Crystal record: Rb2Ag2HfTe4 (C222)

Rb2Ag2HfTe4 was derived from Rb2Cu2HfTe4 (C222; itself a constructed crystal) by replacing Cu by Ag.

Method
r2SCAN: meta-GGA DFT (VASP), gave the structure
HSE06: hybrid DFT (VASP), at the r2SCAN geometry
PBEsol: plane-wave DFT (VASP), relaxed for itself

Computing times, on virtual CPUs of a shared Intel Xeon server
Method | k-points | One run
r2SCAN (VASP) | 4×4×4 | 2.9 min on 8 CPUs
PBEsol (VASP) | 4×4×4 | 3.7 min on 1 CPU
SCAN (VASP) | 4×4×4 | 8.4 min on 4 CPUs
TASK (VASP) | 4×4×4 | 3.8 min on 4 CPUs
MN15 (VASP) | 3×3×2 | 5.4 min on 16 CPUs
HSE06 (VASP) | 3×3×2 | 3.3 min on 16 CPUs
One run is the wall time to compute the 9-atom cell from scratch, at fixed geometry with those k-points, plus any analysis of its bands, orbitals and charges, which differs between methods.

Spin-orbit coupling is left out of the properties listed below, though the crystal holds Te.

Structure
The crystal is orthorhombic (C222). Its primitive cell in POSCAR format:
Rb2Ag2HfTe4
1.0
3.2659 -7.4993 0
3.2659 7.4993 0
0 0 6.5166
Ag Rb Te Hf
2 2 4 1
Direct
0 0 0
0.5 0.5 0.5
0 0.5 0.2558
0.5 0 0.7442
0.1525 0.3697 0.7614
0.8475 0.6303 0.7614
0.3697 0.1525 0.2386
0.6303 0.8475 0.2386
0.5 0.5 0

Stability
At 0 K, PBEsol finds no imaginary vibration at the zone centre, though the machine-learned potential PET-OMat-S finds almost no stiffness against one strain.

Properties
Property | r2SCAN | HSE06 | PBEsol
Band gap (eV) | 1.79 | 2.17 | 1.34
Formation energy (eV/atom) | −0.899 | n/a | −0.719
Volume per atom (Å³) | 35.47 | n/a | 33.49
Bulk modulus (GPa) | 20 | n/a | 22
Harmonic-mean electron mass (m_e) | n/a | n/a | 0.491
Harmonic-mean hole mass (m_e) | n/a | n/a | 0.63

In r2SCAN the gap is indirect; the valence edge is mainly Te p; the conduction edge is mainly Hf d. MN15 typically makes a semiconductor's gap 1.1 eV too wide. The hybrid MN15 in the program VASP disagrees on the band gap, giving 3.22 eV. TASK in the program VASP disagrees on the harmonic-mean hole mass, giving 0.82 m_e.